Relaxed structures: P21/m MoTe2(001) on P63mc AlN(11-20)

5 cells of MoTe2(001) on 4 of AlN(11-20), with [1-10] along [1-101]; the film is strained by +1.2% and −4.7% in the plane and +2.9% along its normal. The learned potential PET-MAD placed the film on the substrate, for up to three pairs of terminations. DFT then relaxed up to 6 Å on each side of the interface, with the rest of the substrate held and the rest of the film rigid, and the same atoms of each slab alone.

The interface (96 Al, 20 Mo, 96 N and 40 Te atoms), relaxed in r2SCAN+rVV10:
252
Lattice="4.9718 5.3721 0 -9.9436 10.7442 0 0 0 44.8" pbc="T T F"
N 0.623 4.478 6.901
N -1.865 6.269 6.9
N 3.107 6.269 6.9
N -4.349 9.85 6.901
N 0.623 9.85 6.901
N -6.837 11.641 6.9
N -1.865 11.641 6.9
N -4.349 15.223 6.901
Al -0.103 0.734 7.071
Al -2.587 4.64 7.068
Al 2.385 4.64 7.068
Al -5.074 6.106 7.071
Al -0.103 6.106 7.071
Al -7.559 10.012 7.068
Al -2.587 10.012 7.068
Al -5.074 11.478 7.071
N 0.591 1.79 8.42
N -1.895 3.582 8.418
Al 0.001 3.568 8.382
N 3.077 3.582 8.418
N -4.381 7.162 8.42
Al -2.484 7.176 8.383
N 0.591 7.162 8.42
Al 2.488 7.176 8.383
Al -4.971 8.94 8.382
Al 0.001 8.94 8.382
N -6.867 8.954 8.418
N -1.895 8.954 8.418
Al -7.456 12.548 8.383
N -4.381 12.534 8.42
Al -2.484 12.548 8.383
Al -4.971 14.312 8.382
Al -0.009 0.891 9.995
Al -2.494 4.482 9.994
N 0.577 4.468 9.975
Al 2.478 4.482 9.994
Al -4.981 6.263 9.995
N -1.909 6.277 9.976
Al -0.009 6.263 9.995
N 3.063 6.277 9.976
N -4.395 9.84 9.975
N 0.577 9.84 9.975
Al -7.466 9.854 9.994
Al -2.494 9.854 9.994
N -6.881 11.649 9.976
Al -4.981 11.635 9.995
N -1.909 11.649 9.976
N -4.395 15.212 9.975
N 0.582 1.79 11.528
N -1.904 3.582 11.527
Al -0.009 3.579 11.53
N 3.068 3.582 11.527
N -4.389 7.162 11.528
Al -2.494 7.166 11.53
N 0.582 7.162 11.528
Al 2.477 7.166 11.53
N -6.876 8.954 11.527
Al -4.98 8.951 11.53
N -1.904 8.954 11.527
Al -0.009 8.951 11.53
Al -7.466 12.538 11.53
N -4.39 12.534 11.528
Al -2.494 12.538 11.53
Al -4.98 14.323 11.53
Al -0.008 0.895 13.077
Al -2.494 4.477 13.077
N 0.58 4.477 13.077
Al 2.478 4.477 13.077
Al -4.98 6.267 13.077
N -1.906 6.267 13.077
Al -0.008 6.267 13.077
N 3.066 6.267 13.077
Al -7.466 9.849 13.077
N -4.392 9.849 13.077
Al -2.494 9.849 13.077
N 0.58 9.849 13.077
N -6.878 11.639 13.077
Al -4.98 11.639 13.077
N -1.906 11.639 13.077
N -4.392 15.221 13.077
N 0.58 1.791 14.627
N -1.906 3.581 14.627
Al -0.008 3.581 14.627
N 3.066 3.581 14.627
N -4.392 7.163 14.627
Al -2.494 7.163 14.627
N 0.58 7.163 14.627
Al 2.477 7.163 14.627
N -6.878 8.954 14.627
Al -4.98 8.954 14.627
N -1.906 8.954 14.627
Al -0.008 8.954 14.627
Al -7.466 12.535 14.627
N -4.392 12.535 14.627
Al -2.494 12.535 14.627
Al -4.98 14.326 14.627
Al -0.008 0.895 16.178
Al -2.494 4.477 16.178
N 0.58 4.477 16.178
Al 2.478 4.477 16.178
Al -4.98 6.267 16.178
N -1.906 6.267 16.178
Al -0.008 6.267 16.178
N 3.066 6.267 16.178
Al -7.466 9.849 16.178
N -4.392 9.849 16.178
Al -2.494 9.849 16.178
N 0.58 9.849 16.178
N -6.878 11.639 16.178
Al -4.98 11.639 16.178
N -1.906 11.639 16.178
N -4.392 15.221 16.178
N 0.58 1.791 17.729
N -1.906 3.581 17.729
Al -0.008 3.581 17.729
N 3.066 3.581 17.729
N -4.392 7.163 17.729
Al -2.494 7.163 17.729
N 0.58 7.163 17.729
Al 2.477 7.163 17.729
N -6.878 8.954 17.729
Al -4.98 8.954 17.729
N -1.906 8.954 17.729
Al -0.008 8.954 17.729
Al -7.466 12.535 17.729
N -4.392 12.535 17.729
Al -2.494 12.535 17.729
Al -4.98 14.326 17.729
Al -0.004 0.896 19.284
Al -2.495 4.478 19.281
N 0.584 4.478 19.277
Al 2.481 4.478 19.283
Al -4.979 6.268 19.285
N -1.904 6.268 19.279
Al -0.007 6.269 19.283
N 3.07 6.268 19.281
Al -7.46 9.848 19.287
N -4.391 9.847 19.285
Al -2.493 9.849 19.286
N 0.58 9.849 19.283
N -6.875 11.64 19.283
Al -4.977 11.639 19.285
N -1.905 11.641 19.281
N -4.386 15.222 19.278
N 0.582 1.787 20.836
N -1.907 3.59 20.83
Al -0.007 3.581 20.817
N 3.07 3.592 20.836
N -4.393 7.153 20.838
Al -2.494 7.169 20.822
N 0.58 7.157 20.832
Al 2.478 7.168 20.823
Al -4.977 8.949 20.835
Al -0.01 8.949 20.83
N -6.877 8.961 20.843
N -1.909 8.962 20.839
Al -7.46 12.54 20.828
N -4.392 12.528 20.837
Al -2.491 12.537 20.829
Al -4.974 14.325 20.819
Al -0.002 0.894 22.424
Al -2.494 4.496 22.408
N 0.6 4.485 22.38
Al 2.49 4.49 22.423
Al -4.972 6.252 22.427
N -1.89 6.268 22.384
Al 0.007 6.264 22.423
N 3.079 6.271 22.396
N 0.583 9.842 22.408
Al -7.446 9.858 22.438
N -4.376 9.851 22.408
Al -2.482 9.851 22.437
N -6.863 11.643 22.408
Al -4.962 11.63 22.429
N -1.89 11.631 22.395
N -4.373 15.234 22.389
Al -5.062 14.186 23.742
Al -0.088 3.461 23.753
Al -2.574 7.279 23.776
Al 2.404 7.317 23.776
Al -5.042 8.815 23.804
Al -0.097 8.8 23.802
Al -7.572 12.68 23.776
Al -2.54 12.683 23.776
N 0.595 1.806 23.92
N -1.865 3.607 23.89
N 3.104 3.566 23.906
N -4.356 7.155 23.911
N 0.629 7.161 23.912
N -1.876 8.932 23.927
N -6.821 8.959 23.927
N -4.32 12.557 23.897
Te -2.793 5.712 26.635
Te -1.821 2.35 26.755
Te -3.895 9.036 26.772
Te 4.179 4.617 26.857
Te -4.92 12.181 26.919
Te 0.637 5.041 27.247
Te -0.367 8.369 27.241
Te -1.459 11.662 27.291
Te 1.622 1.864 27.419
Te -7.396 9.476 27.448
Mo -1.707 4.238 28.627
Mo -2.695 7.509 28.63
Mo -0.709 1.038 28.824
Mo -4.387 5.182 28.782
Mo -3.704 10.776 28.814
Mo 1.587 7.179 28.851
Mo -5.373 8.409 28.947
Mo -4.707 13.99 28.897
Mo 2.583 4.002 28.978
Mo -6.362 11.582 29.099
Te -0.736 6.404 30.229
Te -1.646 9.636 30.249
Te 0.228 3.217 30.34
Te -2.662 12.87 30.408
Te -8.697 10.725 30.481
Te -3.265 3.705 30.757
Te -4.179 6.91 30.817
Te 2.649 5.849 30.926
Te -5.182 10.12 31.001
Te -6.267 13.39 31.044
Te 0.262 1.448 34.001
Te -0.732 4.671 34.001
Te -1.727 7.894 34.001
Te -2.721 11.118 34.001
Te -3.716 14.341 34.001
Te 2.754 4.136 34.59
Te -4.207 5.21 34.59
Te 1.759 7.359 34.59
Te -5.201 8.433 34.59
Te -6.196 11.656 34.59
Mo -0.897 2.858 35.977
Mo -1.891 6.081 35.977
Mo -2.886 9.304 35.977
Mo -3.88 12.528 35.977
Mo -4.875 15.751 35.977
Mo 1.753 2.038 36.176
Mo 0.759 5.261 36.176
Mo -0.235 8.484 36.176
Mo -7.196 9.558 36.176
Mo -1.23 11.707 36.176
Te -2.9 3.978 37.582
Te 3.066 6.127 37.582
Te -3.894 7.202 37.582
Te -4.888 10.425 37.582
Te -5.883 13.648 37.582
Te 0.59 3.45 38.15
Te -0.405 6.673 38.15
Te -1.399 9.896 38.15
Te -8.36 10.97 38.15
Te -2.394 13.119 38.15

The strained slab of P21/m MoTe2(001) alone (20 Mo and 40 Te atoms), relaxed in r2SCAN+rVV10:
60
Lattice="4.9718 5.3721 0 -9.9436 10.7442 0 0 0 25.6" pbc="T T F"
Te -1.849 2.512 7.114
Te 4.118 4.662 7.115
Te -2.843 5.736 7.115
Te -3.838 8.959 7.114
Te -4.832 12.181 7.115
Te 1.589 1.937 7.673
Te 0.596 5.16 7.675
Te -0.399 8.383 7.674
Te -7.359 9.457 7.674
Te -1.394 11.606 7.674
Mo -0.712 1.09 9.091
Mo -1.706 4.312 9.091
Mo -2.701 7.537 9.091
Mo -3.695 10.758 9.091
Mo -4.689 13.982 9.091
Mo 2.59 4.066 9.263
Mo -4.372 5.142 9.263
Mo 1.595 7.293 9.263
Mo -5.365 8.364 9.263
Mo -6.361 11.592 9.264
Te 0.289 3.221 10.673
Te -0.706 6.445 10.673
Te -1.7 9.668 10.674
Te -8.661 10.743 10.673
Te -2.694 12.89 10.673
Te -3.244 3.717 11.244
Te 2.722 5.865 11.243
Te -4.238 6.94 11.244
Te -5.233 10.163 11.243
Te -6.225 13.387 11.245
Te 0.164 1.412 14.288
Te -0.83 4.635 14.288
Te -1.824 7.859 14.288
Te -2.819 11.082 14.288
Te -3.813 14.305 14.288
Te 2.656 4.1 14.878
Te -4.304 5.174 14.878
Te 1.662 7.323 14.878
Te -5.299 8.398 14.878
Te -6.293 11.621 14.878
Mo -0.995 2.822 16.265
Mo -1.989 6.045 16.265
Mo -2.983 9.269 16.265
Mo -3.978 12.492 16.265
Mo -4.972 15.715 16.265
Mo 1.656 2.002 16.464
Mo 0.661 5.225 16.464
Mo -0.333 8.448 16.464
Mo -7.294 9.523 16.464
Mo -1.327 11.672 16.464
Te -2.997 3.943 17.87
Te 2.969 6.092 17.87
Te -3.992 7.166 17.87
Te -4.986 10.389 17.87
Te -5.98 13.613 17.87
Te 0.492 3.414 18.437
Te -0.502 6.637 18.437
Te -1.497 9.86 18.437
Te -8.457 10.935 18.437
Te -2.491 13.084 18.437

The interface (96 Al, 20 Mo, 96 N and 40 Te atoms), relaxed in r2SCAN+rVV10:
252
Lattice="4.9718 5.3721 0 -9.9436 10.7442 0 0 0 44.8" pbc="T T F"
N 0.623 4.478 6.893
N -1.865 6.269 6.892
N 3.107 6.269 6.892
N -4.349 9.85 6.893
N 0.623 9.85 6.893
N -6.837 11.641 6.892
N -1.865 11.641 6.892
N -4.349 15.223 6.893
Al -0.103 0.734 7.063
Al -2.587 4.64 7.06
Al 2.385 4.64 7.06
Al -5.074 6.106 7.063
Al -0.103 6.106 7.063
Al -7.559 10.012 7.06
Al -2.587 10.012 7.06
Al -5.074 11.478 7.063
N 0.591 1.79 8.412
N -1.895 3.582 8.411
Al 0.001 3.568 8.374
N 3.077 3.582 8.411
N -4.381 7.162 8.412
Al -2.484 7.176 8.375
N 0.591 7.162 8.412
Al 2.488 7.176 8.375
Al -4.971 8.94 8.374
Al 0.001 8.94 8.374
N -6.867 8.954 8.411
N -1.895 8.954 8.411
Al -7.456 12.548 8.375
N -4.381 12.534 8.412
Al -2.484 12.548 8.375
Al -4.971 14.312 8.374
Al -0.009 0.891 9.987
Al -2.494 4.482 9.986
N 0.577 4.468 9.967
Al 2.478 4.482 9.986
Al -4.981 6.263 9.987
N -1.909 6.277 9.968
Al -0.009 6.263 9.987
N 3.063 6.277 9.968
N -4.395 9.84 9.967
N 0.577 9.84 9.967
Al -7.466 9.854 9.986
Al -2.494 9.854 9.986
N -6.881 11.649 9.968
Al -4.981 11.635 9.987
N -1.909 11.649 9.968
N -4.395 15.212 9.967
N 0.582 1.79 11.52
N -1.904 3.582 11.52
Al -0.009 3.579 11.522
N 3.068 3.582 11.52
N -4.389 7.162 11.52
Al -2.494 7.166 11.522
N 0.582 7.162 11.52
Al 2.477 7.166 11.522
N -6.876 8.954 11.52
Al -4.98 8.951 11.522
N -1.904 8.954 11.52
Al -0.009 8.951 11.522
Al -7.466 12.538 11.522
N -4.39 12.534 11.52
Al -2.494 12.538 11.522
Al -4.98 14.323 11.522
Al -0.008 0.895 13.069
Al -2.494 4.477 13.069
N 0.58 4.477 13.069
Al 2.478 4.477 13.069
Al -4.98 6.267 13.069
N -1.906 6.267 13.069
Al -0.008 6.267 13.069
N 3.066 6.267 13.069
Al -7.466 9.849 13.069
N -4.392 9.849 13.069
Al -2.494 9.849 13.069
N 0.58 9.849 13.069
N -6.878 11.639 13.069
Al -4.98 11.639 13.069
N -1.906 11.639 13.069
N -4.392 15.221 13.069
N 0.58 1.791 14.62
N -1.906 3.581 14.62
Al -0.008 3.581 14.62
N 3.066 3.581 14.62
N -4.392 7.163 14.62
Al -2.494 7.163 14.62
N 0.58 7.163 14.62
Al 2.477 7.163 14.62
N -6.878 8.954 14.62
Al -4.98 8.954 14.62
N -1.906 8.954 14.62
Al -0.008 8.954 14.62
Al -7.466 12.535 14.62
N -4.392 12.535 14.62
Al -2.494 12.535 14.62
Al -4.98 14.326 14.62
Al -0.008 0.895 16.17
Al -2.494 4.477 16.17
N 0.58 4.477 16.17
Al 2.478 4.477 16.17
Al -4.98 6.267 16.17
N -1.906 6.267 16.17
Al -0.008 6.267 16.17
N 3.066 6.267 16.17
Al -7.466 9.849 16.17
N -4.392 9.849 16.17
Al -2.494 9.849 16.17
N 0.58 9.849 16.17
N -6.878 11.639 16.17
Al -4.98 11.639 16.17
N -1.906 11.639 16.17
N -4.392 15.221 16.17
N 0.58 1.791 17.721
N -1.906 3.581 17.721
Al -0.008 3.581 17.721
N 3.066 3.581 17.721
N -4.392 7.163 17.721
Al -2.494 7.163 17.721
N 0.58 7.163 17.721
Al 2.477 7.163 17.721
N -6.878 8.954 17.721
Al -4.98 8.954 17.721
N -1.906 8.954 17.721
Al -0.008 8.954 17.721
Al -7.466 12.535 17.721
N -4.392 12.535 17.721
Al -2.494 12.535 17.721
Al -4.98 14.326 17.721
Al -0.005 0.893 19.273
Al -2.495 4.476 19.274
N 0.583 4.476 19.27
Al 2.48 4.475 19.276
Al -4.981 6.267 19.276
N -1.906 6.266 19.271
Al -0.009 6.266 19.273
N 3.069 6.266 19.271
Al -7.463 9.846 19.278
N -4.392 9.846 19.274
Al -2.495 9.848 19.275
N 0.58 9.848 19.273
N -6.875 11.638 19.272
Al -4.978 11.638 19.277
N -1.907 11.64 19.274
N -4.389 15.218 19.274
N 0.581 1.78 20.824
N -1.909 3.586 20.824
Al -0.009 3.573 20.808
N 3.067 3.587 20.829
N -4.395 7.151 20.83
Al -2.496 7.164 20.815
N 0.577 7.153 20.824
Al 2.476 7.165 20.811
Al -4.981 8.947 20.821
Al -0.012 8.946 20.815
N -6.88 8.958 20.832
N -1.909 8.956 20.822
Al -7.461 12.535 20.816
N -4.394 12.524 20.831
Al -2.494 12.533 20.825
Al -4.975 14.319 20.818
Al -0.003 0.88 22.409
Al -2.494 4.485 22.411
N 0.593 4.476 22.374
Al 2.486 4.488 22.417
Al -4.977 6.25 22.418
N -1.895 6.258 22.38
Al -0.001 6.252 22.409
N 3.077 6.266 22.379
Al -7.447 9.849 22.427
N -4.378 9.848 22.387
Al -2.487 9.846 22.412
N 0.584 9.841 22.389
N -6.863 11.634 22.393
Al -4.961 11.629 22.428
N -1.895 11.624 22.388
N -4.375 15.22 22.392
Al -0.106 3.441 23.738
Al -7.564 12.69 23.743
Al -2.588 7.274 23.769
Al 2.4 7.314 23.752
Al -5.026 8.808 23.779
Al -0.098 8.802 23.773
Al -2.549 12.651 23.793
Al -5.071 14.173 23.757
N 0.602 1.796 23.893
N -1.875 3.589 23.902
N 3.098 3.58 23.908
N -4.361 7.145 23.91
N 0.626 7.153 23.898
N -6.807 8.933 23.903
N -1.884 8.923 23.891
N -4.333 12.546 23.907
Te -0.3 8.755 26.723
Te -1.459 11.965 26.659
Te 0.626 5.394 26.791
Te -7.434 9.84 26.795
Te 1.643 2.215 26.938
Te -2.804 6.074 27.225
Te -3.886 9.339 27.2
Te -1.803 2.754 27.379
Te 4.139 4.943 27.442
Te -4.891 12.538 27.371
Mo -1.537 10.177 28.628
Mo -0.525 6.942 28.664
Mo -2.531 13.358 28.713
Mo 0.462 3.641 28.842
Mo -4.83 7.211 28.776
Mo 1.169 9.304 28.864
Mo -5.838 10.394 28.933
Mo -8.486 11.144 28.894
Mo 2.127 5.998 28.983
Mo -6.815 13.555 29.081
Te -2.533 8.022 30.205
Te -1.552 4.815 30.307
Te -3.485 11.209 30.288
Te -0.565 1.532 30.42
Te -4.465 14.393 30.441
Te -4.976 5.386 30.775
Te -5.926 8.535 30.849
Te 0.943 7.516 30.862
Te 1.957 4.263 31.014
Te -6.921 11.738 31.023
Te -1.429 3.057 34.021
Te 4.537 5.206 34.021
Te -2.423 6.28 34.021
Te -3.418 9.503 34.021
Te -4.412 12.727 34.021
Te 2.038 2.514 34.603
Te 1.043 5.738 34.603
Te -5.917 6.812 34.603
Te 0.049 8.961 34.603
Te -6.911 10.035 34.603
Mo -0.273 1.644 35.999
Mo -1.267 4.867 35.999
Mo -2.262 8.091 35.999
Mo -3.256 11.314 35.999
Mo -4.25 14.537 35.999
Mo 3.045 4.607 36.188
Mo -3.915 5.681 36.188
Mo 2.051 7.83 36.188
Mo -4.91 8.905 36.188
Mo -5.904 12.128 36.188
Te 0.734 3.735 37.605
Te -0.261 6.958 37.605
Te -7.221 8.033 37.605
Te -1.255 10.181 37.605
Te -8.215 11.256 37.605
Te -2.758 4.269 38.161
Te 3.208 6.418 38.161
Te -3.753 7.493 38.161
Te -4.747 10.716 38.161
Te -5.741 13.939 38.161

The strained slab of P21/m MoTe2(001) alone (20 Mo and 40 Te atoms), relaxed in r2SCAN+rVV10:
60
Lattice="4.9718 5.3721 0 -9.9436 10.7442 0 0 0 25.6" pbc="T T F"
Te 1.544 2.2 7.111
Te 0.55 5.424 7.111
Te -0.445 8.647 7.111
Te -7.405 9.721 7.111
Te -1.439 11.87 7.111
Te -1.904 2.77 7.673
Te 4.062 4.919 7.673
Te -2.898 5.994 7.673
Te -3.893 9.217 7.673
Te -4.887 12.44 7.673
Mo 0.403 3.623 9.084
Mo -0.591 6.847 9.084
Mo -1.586 10.07 9.084
Mo -8.546 11.144 9.084
Mo -2.58 13.293 9.084
Mo 2.073 6.011 9.266
Mo -4.887 7.086 9.266
Mo 1.079 9.235 9.266
Mo -5.881 10.309 9.266
Mo -6.876 13.532 9.266
Te -0.592 1.495 10.668
Te -1.586 4.718 10.668
Te -2.58 7.941 10.668
Te -3.575 11.165 10.668
Te -4.569 14.388 10.668
Te 1.919 4.208 11.242
Te 0.925 7.431 11.242
Te -6.036 8.505 11.242
Te -0.07 10.654 11.242
Te -7.03 11.729 11.242
Te -1.706 2.964 14.29
Te 4.26 5.113 14.29
Te -2.701 6.187 14.29
Te -3.695 9.41 14.29
Te -4.69 12.633 14.29
Te 1.76 2.421 14.872
Te 0.766 5.644 14.872
Te -6.194 6.719 14.872
Te -0.228 8.868 14.872
Te -7.189 9.942 14.872
Mo -0.55 1.551 16.268
Mo -1.545 4.774 16.268
Mo -2.539 7.997 16.268
Mo -3.533 11.221 16.268
Mo -4.528 14.444 16.268
Mo 2.768 4.514 16.457
Mo -4.193 5.588 16.457
Mo 1.774 7.737 16.457
Mo -5.187 8.811 16.457
Mo -6.181 12.035 16.457
Te 0.456 3.642 17.874
Te -0.538 6.865 17.874
Te -1.532 10.088 17.874
Te -8.493 11.163 17.874
Te -2.527 13.311 17.874
Te -3.036 4.176 18.43
Te 2.93 6.325 18.43
Te -4.03 7.399 18.43
Te -5.024 10.623 18.43
Te -6.019 13.846 18.43
